Relaxed structures from a DFT study of F on O's site in a stack of amorphous Al2O3 between Ru(0001) electrodes

They can include metastable forms and reference structures, such as a clean host or a free molecule. Learned potentials proposed many of the starting structures, and made any amorphous part.

A periodic cell (Al56O84Ru75), relaxed in r2SCAN:
215
Lattice="9.7515 0 0 0.3751 9.7442 0 0.039 -0.5959 27.3026" pbc="T T T"
Ru 3.386 0.327 0.015
Ru 6.013 0.96 0.044
Ru 8.616 1.621 0.007
Ru 1.49 2.284 0.029
Ru 4.059 2.882 0.014
Ru 2.187 4.902 0.022
Ru 4.79 5.425 0.024
Ru 0.375 6.758 0.002
Ru 5.602 8.145 0.025
Ru 0.357 1.17 2.044
Ru 8.226 3.131 2.034
Ru 6.372 5.085 2.026
Ru 1.858 6.398 2.048
Ru 4.468 7.017 2.05
Ru 7.126 7.684 2.037
Ru 9.739 8.329 2.024
Ru 2.607 8.98 2.021
Ru 7.489 0.529 2.063
Ru 2.981 1.836 2.109
Ru 5.606 2.506 2.067
Ru 1.082 3.776 2.121
Ru 3.714 4.413 2.099
Ru 8.998 5.732 2.061
Ru 5.232 9.644 2.09
Ru 3.348 0.326 4.212
Ru 5.993 0.987 4.219
Ru 8.614 1.628 4.202
Ru 1.488 2.264 4.238
Ru 4.113 2.924 4.218
Ru 6.738 3.581 4.196
Ru 9.346 4.23 4.216
Ru 2.231 4.879 4.22
Ru 4.87 5.534 4.197
Ru 7.483 6.182 4.208
Ru 0.345 6.83 4.2
Ru 2.99 7.493 4.18
Ru 5.611 8.122 4.197
Ru 8.247 8.778 4.2
Ru 1.113 9.421 4.216
Ru 4.849 -0.1 6.322
Ru 5.632 2.493 6.345
Ru 3.732 4.456 6.348
Ru 6.362 5.091 6.329
Ru 1.844 6.414 6.322
Ru 7.481 0.566 6.362
Ru 0.345 1.199 6.384
Ru 2.977 1.843 6.404
Ru 8.248 3.144 6.372
Ru 1.089 3.798 6.379
Ru 8.987 5.745 6.354
Ru 4.482 7.041 6.366
Ru 7.097 7.686 6.384
Ru 9.737 8.342 6.364
Ru 2.602 9.003 6.376
Ru 5.923 0.942 8.415
Ru 4.115 2.968 8.394
Ru 6.706 3.599 8.382
Ru 2.256 4.909 8.402
Ru 4.869 5.56 8.401
Ru 7.493 6.217 8.424
Ru 0.358 6.833 8.431
Ru 2.943 7.446 8.401
Ru 5.578 8.16 8.448
Ru 8.258 8.761 8.403
Ru 1.136 9.418 8.413
Ru 3.362 0.318 8.453
Ru 8.612 1.586 8.461
Ru 1.5 2.279 8.457
Ru 9.377 4.277 8.453
O 4.793 -0.051 9.996
O 6.236 3.574 10.248
O 8.658 1.229 10.533
Al 2.713 4.041 10.682
Al 7.826 7.329 10.847
O 1.588 2.561 11.085
O 8.916 4.276 11.106
Al 9.553 2.582 11.173
Al 7.077 4.534 11.399
O 7.298 8.894 11.443
O 6.591 6.24 11.66
Al 5.241 0.031 11.766
O 4.018 3.749 11.916
O 1.862 5.138 11.883
Al 7.907 0.594 12.053
O 9.113 6.901 12.147
Al 9.904 5.327 12.185
O 6.336 1.321 12.398
O 3.955 1.185 12.547
Al 2.37 1.914 12.545
O 9.133 2.092 12.837
Al 5.292 2.722 12.867
O 6.852 3.748 12.938
O 4.94 8.58 12.938
Al 5.707 6.962 13.069
Al 3.083 4.749 13.211
O 1.638 0.556 13.371
O 9.075 9.383 13.367
O 4.324 6.011 13.498
Al 8.767 7.714 13.746
O 2.405 3.118 13.797
O 9.451 4.641 13.78
Al 3.244 -0.216 13.929
Al 8.158 3.323 14.144
Al 9.774 0.825 14.185
O 7.08 7.328 14.234
O 4.902 3.208 14.567
O 2.262 5.473 14.633
O 2.92 8.184 14.823
O 9.927 7.148 14.971
O 8.456 1.769 15.104
Al 0.603 5.425 15.081
Al 3.575 6.565 15.222
O 3.776 0.881 15.345
Al 3.242 2.667 15.32
O 7.415 4.224 15.558
O 0.54 0.059 15.771
O 5.267 6.141 15.824
Al 5.491 4.327 15.884
Al 6.653 7.421 16.013
Al 1.385 8.093 16.02
O 1.696 2.39 16.295
Al 7.835 0.784 16.469
O 3.58 3.951 16.541
O 7.923 8.766 16.474
O 0.269 4.721 16.647
Al 4.724 0.536 16.784
O 2.549 6.859 16.781
O 6.244 1.456 16.868
O 5.379 8.53 16.87
Al 8.203 4.707 17.096
Al 0.904 1.141 17.202
Al 1.792 3.817 17.346
O 7.591 6.422 17.294
O 6.083 4.039 17.6
O 0.431 8.056 17.679
O 8.954 1.271 17.772
Al 8.464 7.806 18.104
O 1.905 0.249 18.342
O 4.313 1.399 18.349
Al 5.805 2.414 18.425
Al 2.916 6.342 18.382
O 4.676 6.383 18.586
Al 5.454 7.985 18.556
O 0.906 2.792 18.776
O 8.442 4.095 18.771
O 2.357 4.763 18.781
Al 5.64 5.019 18.995
O 7.034 8.627 19.093
Al 1.333 8.688 19.056
Al 8.883 2.305 19.27
O 7.08 1.712 19.541
O 4.359 8.799 19.546
O 2.275 7.323 19.666
Al 3.373 0.753 19.759
O 5.215 3.534 19.839
O 8.921 6.879 19.776
Al 1.632 3.781 20.058
Al 8.514 5.197 20.228
O 6.638 5.74 20.24
Al 6.448 0.225 20.314
O 9.934 9.18 20.252
O 2.226 -0.005 20.922
O 2.699 2.732 20.932
Al 3.346 8.065 20.891
O 4.905 0.768 21.068
O 9.44 1.845 21.062
O 0.552 4.77 21.113
O 7.911 3.857 21.228
Al 8.911 8.026 21.174
Al 6.189 3.558 21.273
Al 0.655 0.414 21.639
O 7.329 -0.452 21.671
O 4.79 7.32 21.72
Al 6.202 6.303 21.899
Al 8.399 2.549 22.347
O 7.927 6.709 22.309
O 2.49 7.6 22.428
O 6.506 2.316 22.515
O 5.68 4.714 22.559
Al 2.674 2.663 22.664
O 9.901 8.744 22.692
Al 5.019 0.829 22.854
Al 0.612 4.759 22.898
O 1.583 1.333 23.096
Al 7.919 -0.21 23.421
Al 4.041 7.603 23.388
O 4.207 2.326 23.453
O 2.205 4.206 23.459
O 3.723 -0.346 23.626
O 9.128 3.713 23.559
O 8.633 1.348 23.734
O 0.35 6.247 23.836
Al 1.364 7.705 23.763
O 6.207 0.151 23.948
Al 5.611 3.405 23.883
Al 8.382 6.578 24.038
O 5.694 7.22 24.048
Al 2.305 0.402 24.417
O 3.001 6.741 24.666
O 8.188 8.204 24.71
Al 8.55 2.677 24.971
O 4.702 4.616 24.966
Al 2.909 4.985 24.971
O 1.531 8.95 25.009
O 6.784 2.93 25.129
O 7.487 5.542 25.085
Al 6.392 8.605 25.106
Al 5.8 5.991 25.314
O 2.909 1.241 25.842
Ru 6.757 2.951 27.244
Ru 3.043 6.877 27.222
Ru 8.286 8.2 27.243
Ru 1.165 8.806 27.209
Ru 9.43 3.576 27.293
Ru 7.59 5.574 27.275

A periodic cell (Al56FO83Ru75), relaxed in HSE06:
215
Lattice="9.7515 0 0 0.3751 9.7442 0 0.039 -0.5959 27.3026" pbc="T T T"
Ru 9.43 4.131 0.027
Ru 4.83 5.381 0.044
Ru 7.594 6.149 0.005
Ru 0.429 6.72 0.044
Ru 5.654 8.125 0.044
Ru 3.407 0.32 0.062
Ru 6.08 0.933 0.083
Ru 8.643 1.602 0.057
Ru 1.56 2.245 0.083
Ru 4.09 2.842 0.061
Ru 2.228 4.883 0.075
Ru 8.275 3.104 2.049
Ru 6.417 5.057 2.036
Ru 7.172 7.655 2.05
Ru 9.784 8.295 2.04
Ru 2.655 8.951 2.042
Ru 7.534 0.499 2.08
Ru 0.404 1.139 2.065
Ru 3.032 1.808 2.131
Ru 5.656 2.475 2.081
Ru 1.13 3.745 2.143
Ru 3.766 4.383 2.112
Ru 9.05 5.698 2.07
Ru 1.906 6.37 2.062
Ru 4.522 6.988 2.06
Ru 5.279 9.614 2.101
Ru 3.393 0.301 4.203
Ru 6.049 0.955 4.205
Ru 8.669 1.593 4.191
Ru 1.545 2.22 4.231
Ru 4.163 2.897 4.211
Ru 6.791 3.545 4.18
Ru 9.39 4.208 4.203
Ru 2.299 4.847 4.213
Ru 4.92 5.511 4.191
Ru 7.545 6.152 4.192
Ru 0.393 6.789 4.191
Ru 3.058 7.458 4.171
Ru 5.66 8.083 4.188
Ru 8.295 8.747 4.187
Ru 1.172 9.387 4.209
Ru 4.901 -0.135 6.286
Ru 7.532 0.532 6.33
Ru 5.694 2.444 6.309
Ru 8.316 3.103 6.336
Ru 1.148 3.762 6.349
Ru 3.794 4.429 6.32
Ru 6.426 5.061 6.294
Ru 9.036 5.707 6.305
Ru 1.903 6.373 6.295
Ru 9.796 8.306 6.321
Ru 2.661 8.964 6.342
Ru 0.396 1.164 6.352
Ru 3.028 1.806 6.381
Ru 4.538 6.999 6.358
Ru 7.148 7.645 6.352
Ru 4.209 2.951 8.33
Ru 6.746 3.574 8.307
Ru 2.281 4.849 8.345
Ru 2.97 7.434 8.341
Ru 8.312 8.718 8.327
Ru 1.189 9.357 8.344
Ru 3.441 0.257 8.376
Ru 5.957 0.885 8.355
Ru 8.673 1.561 8.42
Ru 1.508 2.261 8.394
Ru 9.471 4.228 8.382
Ru 5.003 5.428 8.386
Ru 7.555 6.206 8.368
Ru 0.435 6.795 8.362
Ru 5.65 8.159 8.387
O 4.797 -0.069 9.96
O 5.881 4.024 10.05
O 8.617 1.207 10.501
Al 2.59 4.099 10.655
Al 7.744 7.352 10.786
O 1.513 2.604 11.095
Al 9.479 2.599 11.081
O 8.794 4.286 11.093
Al 6.948 4.602 11.298
O 7.241 8.89 11.48
Al 5.201 0.025 11.721
O 6.526 6.295 11.677
O 3.86 3.7 11.946
O 1.781 5.166 11.939
Al 7.848 0.602 11.999
Al 9.805 5.342 12.133
O 9.051 6.924 12.116
O 6.271 1.356 12.312
Al 2.347 1.993 12.529
O 3.909 1.198 12.593
O 9.049 2.13 12.787
Al 5.211 2.724 12.828
O 6.755 3.765 12.841
O 4.883 8.613 12.936
Al 5.647 7.001 13.059
Al 3.005 4.752 13.236
O 1.592 0.613 13.334
O 9.025 9.417 13.346
O 4.237 6.049 13.482
Al 8.721 7.74 13.691
O 9.407 4.67 13.755
Al 3.19 -0.162 13.888
O 2.306 3.115 13.875
Al 8.121 3.338 14.026
Al 9.721 0.87 14.114
O 7.038 7.374 14.233
O 4.822 3.258 14.53
O 2.268 5.401 14.773
O 2.871 8.225 14.791
O 9.913 7.178 14.927
O 8.448 1.823 15.078
Al 0.552 5.447 15.055
Al 3.545 6.622 15.192
Al 3.193 2.685 15.344
O 3.698 0.926 15.394
O 7.373 4.263 15.453
O 0.548 0.129 15.732
Al 5.585 4.37 15.755
O 5.231 6.154 15.784
Al 6.636 7.491 15.996
Al 1.356 8.133 15.994
Al 7.851 0.846 16.467
O 1.753 2.568 16.529
O 7.917 8.826 16.485
F 3.87 3.878 16.556
O 9.803 4.786 16.615
Al 4.721 0.555 16.784
O 6.234 1.498 16.838
O 2.549 6.926 16.775
O 5.359 8.55 16.855
Al 7.998 4.735 17.091
Al 0.915 1.129 17.166
O 7.499 6.485 17.298
O 6.145 4.089 17.55
Al 1.188 3.847 17.593
O 0.415 8.11 17.667
O 8.985 1.398 17.755
Al 8.445 7.834 18.121
O 1.897 0.28 18.329
O 4.332 1.402 18.35
Al 5.826 2.421 18.416
Al 2.902 6.347 18.357
Al 5.451 7.961 18.534
O 4.67 6.345 18.567
O 2.237 4.773 18.691
O 8.39 4.175 18.757
O 0.759 2.88 19.025
Al 5.714 5.043 19.004
O 7.008 8.631 19.084
Al 1.34 8.708 19.063
Al 8.802 2.337 19.405
O 7.067 1.667 19.515
O 4.346 8.761 19.522
Al 3.417 0.703 19.748
O 2.27 7.315 19.652
O 5.272 3.543 19.799
O 8.895 6.895 19.768
Al 1.644 3.892 20.175
Al 6.444 0.199 20.334
Al 8.486 5.229 20.278
O 6.628 5.735 20.319
O 9.947 9.153 20.27
O 2.226 0.008 20.886
Al 3.331 8.056 20.902
O 2.724 2.885 21.03
O 4.894 0.746 21.064
O 9.397 1.767 21.14
O 7.938 3.759 21.143
O 0.531 4.853 21.185
Al 8.923 8.013 21.206
Al 6.196 3.572 21.288
Al 0.666 0.383 21.686
O 4.762 7.296 21.712
O 7.695 9.256 21.679
Al 6.194 6.327 22.014
O 7.966 6.668 22.324
Al 8.381 2.517 22.398
O 2.476 7.634 22.433
O 6.502 2.303 22.507
O 5.711 4.692 22.588
Al 2.673 2.677 22.743
O 9.898 8.739 22.714
Al 5.018 0.824 22.874
Al 0.601 4.76 22.977
O 1.618 1.302 23.116
Al 4.041 7.594 23.394
Al 7.921 -0.218 23.451
O 4.223 2.321 23.48
O 2.182 4.195 23.548
O 3.736 -0.361 23.635
O 9.093 3.712 23.567
O 8.624 1.341 23.784
Al 1.388 7.692 23.812
O 6.203 0.121 23.947
Al 5.617 3.403 23.934
O 0.356 6.251 23.893
O 5.728 7.164 23.983
Al 8.389 6.577 24.083
Al 2.329 0.379 24.467
O 3.014 6.729 24.648
O 8.189 8.202 24.728
Al 8.547 2.682 25.023
O 4.719 4.62 25.014
Al 2.92 4.992 25.048
O 1.551 8.935 25.044
O 7.5 5.543 25.128
Al 6.397 8.592 25.137
O 6.786 2.919 25.156
Al 5.814 6.01 25.352
O 2.953 1.211 25.883
Ru 6.798 2.924 27.28
Ru 3.083 6.857 27.277
Ru 8.311 8.174 27.286
Ru 1.221 8.781 27.269

A periodic cell (Al56O84Ru75), relaxed in HSE06:
215
Lattice="9.7515 0 0 0.3751 9.7442 0 0.039 -0.5959 27.3026" pbc="T T T"
Ru 8.648 1.596 0.047
Ru 9.437 4.114 0.021
Ru 4.833 5.365 0.037
Ru 7.598 6.142 -0.001
Ru 0.432 6.71 0.033
Ru 3.414 0.306 0.054
Ru 6.081 0.922 0.08
Ru 1.561 2.238 0.078
Ru 4.093 2.831 0.057
Ru 2.23 4.867 0.065
Ru 5.662 8.117 0.055
Ru 8.278 3.092 2.042
Ru 6.422 5.043 2.029
Ru 7.176 7.646 2.045
Ru 9.788 8.284 2.031
Ru 2.659 8.936 2.029
Ru 7.539 0.489 2.072
Ru 0.406 1.126 2.053
Ru 3.035 1.796 2.123
Ru 5.661 2.466 2.076
Ru 1.135 3.735 2.138
Ru 3.766 4.371 2.105
Ru 9.056 5.688 2.061
Ru 1.911 6.358 2.051
Ru 4.524 6.978 2.052
Ru 5.284 9.604 2.097
Ru 3.396 0.291 4.196
Ru 6.056 0.943 4.2
Ru 8.674 1.581 4.185
Ru 1.547 2.206 4.225
Ru 4.164 2.885 4.204
Ru 6.796 3.533 4.177
Ru 9.391 4.201 4.196
Ru 2.301 4.837 4.205
Ru 4.924 5.502 4.181
Ru 7.551 6.14 4.183
Ru 0.398 6.776 4.183
Ru 3.061 7.444 4.161
Ru 5.664 8.072 4.181
Ru 8.298 8.737 4.181
Ru 1.176 9.38 4.202
Ru 7.538 0.523 6.331
Ru 0.398 1.152 6.348
Ru 5.696 2.431 6.302
Ru 8.32 3.086 6.33
Ru 1.153 3.753 6.342
Ru 3.796 4.424 6.313
Ru 6.425 5.049 6.281
Ru 9.038 5.696 6.307
Ru 1.908 6.362 6.287
Ru 4.541 6.989 6.35
Ru 7.152 7.633 6.345
Ru 9.802 8.298 6.319
Ru 2.663 8.951 6.335
Ru 5.281 9.597 6.284
Ru 3.027 1.792 6.375
Ru 4.198 2.939 8.316
Ru 6.755 3.559 8.293
Ru 2.289 4.834 8.333
Ru 2.973 7.422 8.335
Ru 8.309 8.699 8.326
Ru 1.198 9.345 8.341
Ru 3.442 0.246 8.37
Ru 5.963 0.875 8.352
Ru 8.666 1.553 8.42
Ru 1.517 2.25 8.395
Ru 9.471 4.223 8.375
Ru 5.014 5.409 8.385
Ru 7.552 6.2 8.355
Ru 0.44 6.786 8.356
Ru 5.655 8.15 8.382
O 4.802 -0.072 9.94
O 5.95 4.124 10.013
O 8.61 1.265 10.496
Al 2.611 4.079 10.661
Al 7.771 7.388 10.839
O 1.516 2.588 11.078
Al 9.479 2.623 11.144
O 8.805 4.311 11.082
Al 6.956 4.627 11.345
O 7.252 8.94 11.456
Al 5.19 0.055 11.729
O 6.541 6.329 11.676
O 3.919 3.762 11.901
O 1.772 5.164 11.874
Al 7.853 0.646 12.028
O 9.059 6.945 12.137
Al 9.809 5.354 12.165
O 6.263 1.386 12.307
O 3.896 1.217 12.546
Al 2.319 1.97 12.543
O 9.043 2.13 12.81
Al 5.202 2.745 12.861
O 6.76 3.78 12.859
O 4.881 8.628 12.928
Al 5.648 7.016 13.083
Al 3.008 4.793 13.197
O 1.585 0.616 13.382
O 9.019 9.428 13.353
O 4.264 6.045 13.488
Al 8.71 7.759 13.735
O 2.355 3.161 13.81
O 9.371 4.675 13.765
Al 3.192 -0.169 13.932
Al 8.073 3.357 14.107
Al 9.712 0.862 14.181
O 7.025 7.384 14.244
O 4.86 3.231 14.565
O 2.192 5.526 14.615
O 2.872 8.224 14.828
O 9.866 7.183 14.966
O 8.399 1.805 15.091
Al 0.535 5.455 15.063
Al 3.518 6.597 15.216
Al 3.2 2.697 15.323
O 3.744 0.913 15.357
O 7.347 4.255 15.537
O 0.479 0.089 15.775
O 5.217 6.181 15.812
Al 5.426 4.363 15.887
Al 6.612 7.455 16.024
Al 1.333 8.119 16.021
O 1.673 2.41 16.326
Al 7.811 0.814 16.476
O 3.53 4.002 16.518
O 7.887 8.795 16.496
O 9.965 4.741 16.63
Al 4.695 0.564 16.798
O 2.511 6.889 16.786
O 6.216 1.478 16.884
O 5.347 8.559 16.891
Al 8.144 4.726 17.084
Al 0.872 1.153 17.214
O 7.545 6.447 17.299
Al 1.738 3.851 17.351
O 6.033 4.059 17.603
O 0.398 8.083 17.694
O 8.928 1.313 17.777
Al 8.43 7.827 18.112
O 1.872 0.269 18.359
O 4.297 1.411 18.376
Al 5.79 2.429 18.445
Al 2.906 6.36 18.38
O 4.669 6.398 18.6
Al 5.436 8.007 18.571
O 0.864 2.838 18.8
O 8.39 4.125 18.767
O 2.333 4.783 18.782
Al 5.639 5.036 19.019
O 7.014 8.641 19.114
Al 1.317 8.697 19.071
Al 8.857 2.338 19.288
O 7.067 1.719 19.553
O 4.346 8.806 19.576
O 2.27 7.336 19.675
Al 3.371 0.756 19.79
O 8.89 6.892 19.791
O 5.223 3.548 19.862
Al 1.621 3.802 20.076
Al 8.49 5.212 20.24
Al 6.443 0.238 20.338
O 6.617 5.737 20.293
O 9.934 9.172 20.287
O 2.22 0 20.947
Al 3.332 8.067 20.921
O 2.681 2.751 20.959
O 4.902 0.772 21.097
O 9.434 1.842 21.081
O 0.55 4.789 21.137
O 7.921 3.849 21.226
Al 8.895 8.03 21.197
Al 6.195 3.582 21.301
O 7.323 -0.445 21.693
Al 0.649 0.417 21.663
O 4.77 7.311 21.752
Al 6.193 6.315 21.959
O 7.928 6.716 22.34
Al 8.402 2.553 22.366
O 6.516 2.329 22.538
O 2.487 7.604 22.471
O 5.693 4.714 22.608
Al 2.677 2.663 22.691
O 9.893 8.753 22.721
Al 5.019 0.824 22.884
Al 0.622 4.767 22.921
O 1.6 1.324 23.132
Al 7.918 -0.202 23.448
Al 4.04 7.596 23.426
O 4.217 2.328 23.474
O 2.211 4.206 23.494
O 9.133 3.72 23.571
O 3.735 -0.355 23.658
O 8.637 1.356 23.756
Al 1.346 7.723 23.787
Al 5.631 3.395 23.922
O 0.354 6.253 23.863
O 6.209 0.145 23.976
Al 8.385 6.583 24.07
O 5.714 7.2 24.053
Al 2.321 0.391 24.456
O 3.043 6.723 24.722
O 8.198 8.208 24.746
Al 8.564 2.693 24.989
O 4.728 4.597 25.038
Al 2.925 4.97 25.016
O 7.507 5.548 25.134
Al 6.399 8.592 25.132
O 1.551 8.935 25.051
O 6.802 2.922 25.168
Al 5.815 5.995 25.349
O 2.954 1.199 25.89
Ru 3.091 6.845 27.245
Ru 6.806 2.914 27.274
Ru 8.31 8.159 27.272
Ru 1.227 8.768 27.256
